Relaxed surfaces of Nb7O8Cl2Ba2 (I4/mmm)

Miller indices refer to the conventional cell with roughly a = 4.2 Å, c = 31.9 Å. A slab's termination, or an adsorbate's site, needn't be the most stable one. Unless it was free, the lattice is the bulk crystal's, which may come from another functional.

A (001) slab (2 Ba, 2 Cl, 7 Nb and 8 O atoms), relaxed in r2SCAN:
19
Lattice="4.2609 0 0 0 4.2609 0 0 0 29.6939" pbc="T T F"
Cl 0 0 7.914
Ba 2.13 2.13 9.003
O 2.13 0 10.599
O 0 2.13 10.599
Nb 0 0 10.85
Nb 2.13 0 12.736
Nb 0 2.13 12.736
O 2.13 2.13 12.801
Nb 0 0 14.847
O 2.13 0 14.847
O 0 2.13 14.847
O 2.13 2.13 16.893
Nb 2.13 0 16.958
Nb 0 2.13 16.958
Nb 0 0 18.844
O 2.13 0 19.095
O 0 2.13 19.095
Ba 2.13 2.13 20.691
Cl 0 0 21.78

A (100) slab (10 Ba, 10 Cl, 35 Nb and 40 O atoms), relaxed in r2SCAN:
95
Lattice="4.2609 0 0 0 32.3751 0 0 0 24.3218" pbc="T T F"
O 2.13 0 7.525
Ba 0 10.816 7.635
Ba 0 21.559 7.635
O 2.13 4.029 7.735
Cl 0 6.631 7.665
Cl 0 25.744 7.665
O 2.13 28.346 7.735
Nb 0 3.818 7.927
O 2.13 12.047 7.936
O 0 14.032 7.942
O 2.13 16.188 7.932
O 0 18.343 7.942
O 2.13 20.328 7.936
Nb 0 28.558 7.927
Nb 0 0 7.972
Nb 2.13 2.019 8.071
Nb 2.13 14.15 8.07
Nb 2.13 18.225 8.07
Nb 2.13 30.356 8.071
Ba 2.13 5.922 9.804
Cl 2.13 9.351 9.809
Cl 2.13 23.024 9.809
Ba 2.13 26.454 9.804
O 0 0 10.038
Nb 0 2.12 10.046
O 0 4.269 10.004
O 0 11.933 10.037
Nb 2.13 12.17 10.048
Nb 0 14.073 10.007
Nb 2.13 16.188 10.003
Nb 0 18.303 10.007
Nb 2.13 20.206 10.048
O 0 20.442 10.037
O 0 28.106 10.004
Nb 0 30.255 10.046
O 2.13 1.974 10.075
O 0 16.188 10.101
O 2.13 30.401 10.075
Nb 0 0 12.161
O 2.13 0 12.161
Nb 2.13 2.156 12.161
Nb 0 4.035 12.161
O 2.13 4.273 12.161
Cl 0 6.933 12.161
Ba 0 10.238 12.161
O 2.13 11.898 12.161
O 0 14.098 12.161
Nb 2.13 14.058 12.161
O 2.13 16.188 12.161
O 0 18.277 12.161
Nb 2.13 18.317 12.161
O 2.13 20.477 12.161
Ba 0 22.137 12.161
Cl 0 25.442 12.161
O 2.13 28.102 12.161
Nb 0 28.34 12.161
Nb 2.13 30.219 12.161
O 2.13 1.974 14.247
O 0 16.188 14.221
O 2.13 30.401 14.247
O 0 0 14.284
Nb 0 2.12 14.275
O 0 4.269 14.318
O 0 11.933 14.285
Nb 2.13 12.17 14.274
Nb 0 14.073 14.315
Nb 2.13 16.188 14.319
Nb 0 18.303 14.315
Nb 2.13 20.206 14.274
O 0 20.442 14.285
O 0 28.106 14.318
Nb 0 30.255 14.275
Ba 2.13 5.922 14.518
Cl 2.13 9.351 14.513
Cl 2.13 23.024 14.513
Ba 2.13 26.454 14.518
Nb 0 0 16.349
Nb 2.13 2.019 16.251
Nb 2.13 14.15 16.251
Nb 2.13 18.225 16.251
Nb 2.13 30.356 16.251
Nb 0 3.818 16.395
O 2.13 12.047 16.386
O 0 14.032 16.38
O 2.13 16.188 16.389
O 0 18.343 16.38
O 2.13 20.328 16.386
Nb 0 28.558 16.395
O 2.13 4.029 16.586
O 2.13 28.346 16.586
Cl 0 6.631 16.657
Ba 0 10.816 16.687
Ba 0 21.559 16.687
Cl 0 25.744 16.657
O 2.13 0 16.797

A (101) slab (6 Ba, 6 Cl, 21 Nb and 24 O atoms), relaxed in r2SCAN with the first 19 atoms held:
57
Lattice="4.2609 0 0 -2.1305 16.3272 0 0 0 28.1215" pbc="T T F"
O 0 11.002 12.124
Nb 2.13 11.26 12.158
Nb 0 13.12 12.403
O 0 15.215 12.679
Nb 2.13 15.215 12.679
Nb 2.13 0.984 12.955
Nb 0 2.843 13.2
O 2.13 3.101 13.234
Cl 0 5.776 13.585
Ba 0 9.119 14.026
O 2.13 10.724 14.237
Nb 2.13 12.842 14.515
O 0 12.923 14.526
O 2.13 14.937 14.791
O 2.13 0.624 15.056
Nb 0 0.706 15.067
O 0 2.823 15.346
Ba 2.13 4.428 15.557
Cl 2.13 7.772 15.997
O 0 11.791 7.728
Nb 2.13 11.921 7.985
O 0 15.841 8.091
Nb 0 13.757 8.336
Nb 2.13 15.785 8.519
O 2.13 3.515 8.819
Nb 2.13 1.469 8.855
Nb 0 3.288 8.99
Cl 0 6.194 9.188
Ba 0 9.675 9.533
O 2.13 11.333 9.993
Nb 2.13 13.445 10.227
O 0 13.519 10.342
O 2.13 15.518 10.568
Nb 0 1.284 10.788
O 2.13 1.142 10.852
O 0 3.403 11.103
Ba 2.13 5.076 11.146
Cl 2.13 8.414 11.694
O 0 10.441 16.353
Nb 2.13 10.669 16.406
Nb 0 12.547 16.673
O 0 14.655 16.849
Nb 2.13 14.65 16.963
Nb 2.13 0.399 17.225
Nb 0 2.283 17.429
O 2.13 2.519 17.454
Cl 0 5.011 17.883
O 2.13 10.246 18.42
Nb 2.13 12.337 18.587
Ba 0 8.725 18.651
O 0 12.27 18.707
O 2.13 14.374 18.986
Nb 0 0.107 19.132
O 2.13 0.16 19.269
O 0 2.186 19.534
Ba 2.13 3.575 19.875
Cl 2.13 6.876 20.221

A (103) slab (6 Ba, 6 Cl, 21 Nb and 24 O atoms), relaxed in r2SCAN with the first 24 atoms held:
57
Lattice="4.2609 0 0 -2.1305 17.4036 0 0 0 29.4236" pbc="T T F"
O 0 13.816 12.188
Nb 2.13 13.893 12.218
Nb 0 9.179 12.648
O 2.13 15.88 13.003
Ba 0 4.904 13.25
O 0 11.145 13.424
Nb 2.13 11.145 13.424
Ba 0 17.385 13.597
O 2.13 6.409 13.845
Nb 0 13.11 14.2
Nb 2.13 8.396 14.629
O 0 8.473 14.66
Cl 2.13 3.118 14.836
Nb 2.13 14.855 14.889
O 0 15.097 14.985
O 2.13 10.362 15.405
O 0 5.627 15.826
Nb 2.13 5.869 15.922
Cl 0 0.202 15.975
O 0 12.251 16.151
Nb 2.13 12.328 16.182
Nb 0 7.614 16.611
O 2.13 14.315 16.966
Ba 0 3.339 17.214
O 0 9.102 7.77
Nb 2.13 9.169 8.043
Nb 0 10.838 8.863
Ba 0 6.668 9.096
O 0 12.917 9.107
Nb 2.13 12.738 9.518
O 2.13 8.09 9.845
Nb 0 14.603 10.354
Nb 2.13 10.059 10.604
O 0 10.088 10.742
Cl 2.13 4.927 10.808
O 0 16.575 10.862
Nb 2.13 16.326 10.961
O 2.13 11.965 11.45
O 0 7.242 11.82
Cl 0 1.544 11.908
Nb 2.13 7.451 11.929
O 0 9.593 17.314
Nb 2.13 9.554 17.422
O 2.13 4.953 17.712
Ba 0 15.945 17.721
Nb 0 11.502 18.187
Nb 2.13 6.895 18.424
O 0 6.849 18.518
Cl 2.13 1.527 18.611
Nb 2.13 13.269 18.851
O 0 13.477 18.952
O 2.13 8.768 19.316
Nb 2.13 10.696 19.95
O 0 10.764 20.118
Cl 2.13 15.653 20.18
O 2.13 12.568 20.84
Ba 0 13.53 21.632

A (102) slab (10 Ba, 10 Cl, 35 Nb and 40 O atoms), relaxed in r2SCAN with the first 48 atoms held:
95
Lattice="4.2609 0 0 0 33.4779 0 0 0 28.6769" pbc="T T F"
O 2.13 0.337 11.971
Nb 0 0.417 11.992
Ba 0 8.895 12.021
Nb 0 17.156 11.992
O 2.13 10.46 12.433
O 2.13 27.199 12.433
O 0 2.483 12.536
Nb 2.13 18.97 12.469
O 0 19.222 12.536
Nb 0 27.451 12.499
Ba 2.13 4.048 12.948
Nb 2.13 12.526 12.976
O 0 12.606 12.997
Nb 2.13 29.265 12.976
Cl 2.13 21.83 13.222
O 2.13 14.57 13.514
Nb 0 31.309 13.514
O 2.13 31.309 13.514
Cl 2.13 7.309 13.806
O 0 16.534 14.031
Nb 2.13 16.614 14.052
Ba 2.13 25.092 14.081
Nb 2.13 33.353 14.052
Nb 0 1.689 14.53
O 0 9.918 14.493
O 0 26.657 14.493
O 2.13 1.94 14.596
Nb 2.13 10.17 14.559
O 2.13 18.679 14.596
Nb 0 11.983 15.037
Ba 0 20.245 15.008
Nb 0 28.722 15.037
O 2.13 28.802 15.058
Cl 0 4.549 15.283
O 0 14.027 15.575
Nb 2.13 14.027 15.575
O 0 30.766 15.575
Cl 0 23.506 15.866
Ba 0 7.81 16.141
Nb 0 16.071 16.113
O 2.13 32.731 16.092
Nb 0 32.81 16.113
O 2.13 9.375 16.553
Nb 2.13 17.885 16.59
O 2.13 26.114 16.553
Nb 0 26.366 16.619
O 0 1.398 16.656
O 0 18.137 16.656
Ba 0 10.625 7.737
O 2.13 11.738 8.37
O 0 13.626 8.883
Nb 2.13 13.697 9.036
Cl 2.13 23.24 9.162
Cl 2.13 8.78 9.423
O 2.13 15.691 9.442
Ba 2.13 26.478 9.903
O 0 17.702 9.998
Nb 2.13 17.644 10.101
O 0 11.075 10.361
Nb 2.13 11.283 10.428
O 0 27.825 10.431
O 2.13 19.677 10.538
Ba 0 21.253 10.533
Nb 0 13.119 10.882
O 2.13 29.781 10.977
Nb 0 29.831 11.112
Cl 0 5.793 11.405
Nb 2.13 15.136 11.417
O 0 15.112 11.528
O 0 31.838 11.515
Cl 0 24.821 11.67
Nb 2.13 28.171 16.964
O 0 11.547 17.095
Nb 2.13 11.418 17.153
Ba 2.13 2.987 17.297
Cl 2.13 20.506 17.444
Nb 0 30.206 17.546
O 2.13 13.449 17.626
O 2.13 30.077 17.913
Cl 2.13 6.413 18.022
Nb 2.13 32.2 18.01
O 0 15.408 18.108
Nb 2.13 15.445 18.237
Nb 0 0.504 18.564
Nb 2.13 9.17 18.646
O 2.13 17.49 18.748
O 2.13 0.61 18.824
O 0 8.94 18.785
Nb 0 10.964 19.032
Ba 0 18.994 19.312
Nb 2.13 12.908 19.639
O 0 12.786 20.08
Nb 0 14.881 20.061
Nb 2.13 16.64 20.671
O 0 16.739 20.937

A (102) slab (10 Ba, 10 Cl, 35 Nb and 40 O atoms), relaxed in r2SCAN with the first 48 atoms held:
95
Lattice="4.2609 0 0 0 33.4779 0 0 0 29.3634" pbc="T T F"
O 2.13 32.731 12.246
Ba 0 7.81 12.295
Nb 0 16.071 12.267
Nb 0 32.81 12.267
O 2.13 9.375 12.707
Nb 2.13 17.885 12.744
O 2.13 26.114 12.707
O 0 1.398 12.81
O 0 18.137 12.81
Nb 0 26.366 12.773
Ba 2.13 2.963 13.222
Nb 2.13 11.441 13.251
O 0 11.521 13.272
Nb 2.13 28.18 13.251
Cl 2.13 20.746 13.497
O 2.13 13.485 13.789
Nb 0 30.224 13.789
O 2.13 30.224 13.789
Cl 2.13 6.225 14.081
O 0 15.449 14.306
Nb 2.13 15.529 14.327
Nb 2.13 32.268 14.327
Ba 2.13 24.007 14.355
Nb 0 0.604 14.804
O 0 8.833 14.767
Nb 2.13 9.085 14.834
O 0 25.572 14.767
O 2.13 0.856 14.871
O 2.13 17.595 14.871
Nb 0 10.899 15.311
Ba 0 19.16 15.283
Nb 0 27.638 15.311
O 2.13 27.718 15.332
Cl 0 3.464 15.557
O 0 12.943 15.849
Nb 2.13 12.943 15.849
O 0 29.682 15.849
Cl 0 22.421 16.141
Ba 0 6.726 16.416
Nb 0 14.987 16.387
O 2.13 31.646 16.366
Nb 0 31.726 16.387
O 2.13 8.291 16.828
O 2.13 25.03 16.828
O 0 0.314 16.931
Nb 2.13 16.801 16.865
O 0 17.053 16.931
Nb 0 25.282 16.894
Cl 0 25.293 7.762
O 2.13 27.673 8.469
Nb 0 27.783 8.7
O 2.13 31.578 8.999
Nb 2.13 29.51 9.343
Nb 0 31.369 9.693
Cl 2.13 7.789 10.033
Ba 2.13 25.258 9.966
Nb 2.13 33.217 10.307
O 2.13 1.769 10.577
O 0 10.173 10.594
O 0 26.816 10.586
Nb 0 1.553 10.712
Nb 2.13 10.279 10.806
Nb 0 28.839 11.163
O 2.13 28.855 11.271
Cl 0 4.25 11.374
Nb 0 12.05 11.355
O 0 14.16 11.382
Nb 2.13 13.998 11.793
O 0 30.814 11.785
Cl 0 23.778 11.904
Nb 2.13 10.381 17.193
O 0 10.356 17.294
Ba 2.13 1.866 17.45
Nb 2.13 27.076 17.417
O 2.13 12.376 17.821
Cl 2.13 19.437 17.847
O 2.13 29.129 17.845
Nb 0 29.104 17.944
Nb 2.13 14.38 18.237
O 0 14.459 18.392
Nb 2.13 31.129 18.48
Ba 2.13 23.188 18.793
O 2.13 16.354 18.922
O 0 24.551 18.85
Nb 0 32.965 18.939
O 2.13 33.184 19.012
Nb 0 26.615 19.29
O 2.13 26.505 19.396
Ba 0 17.489 19.571
Cl 0 2.045 19.915
O 0 28.554 19.933
Nb 0 30.549 20.328
O 2.13 30.629 20.485
O 0 32.509 20.998
Ba 2.13 0.061 21.684
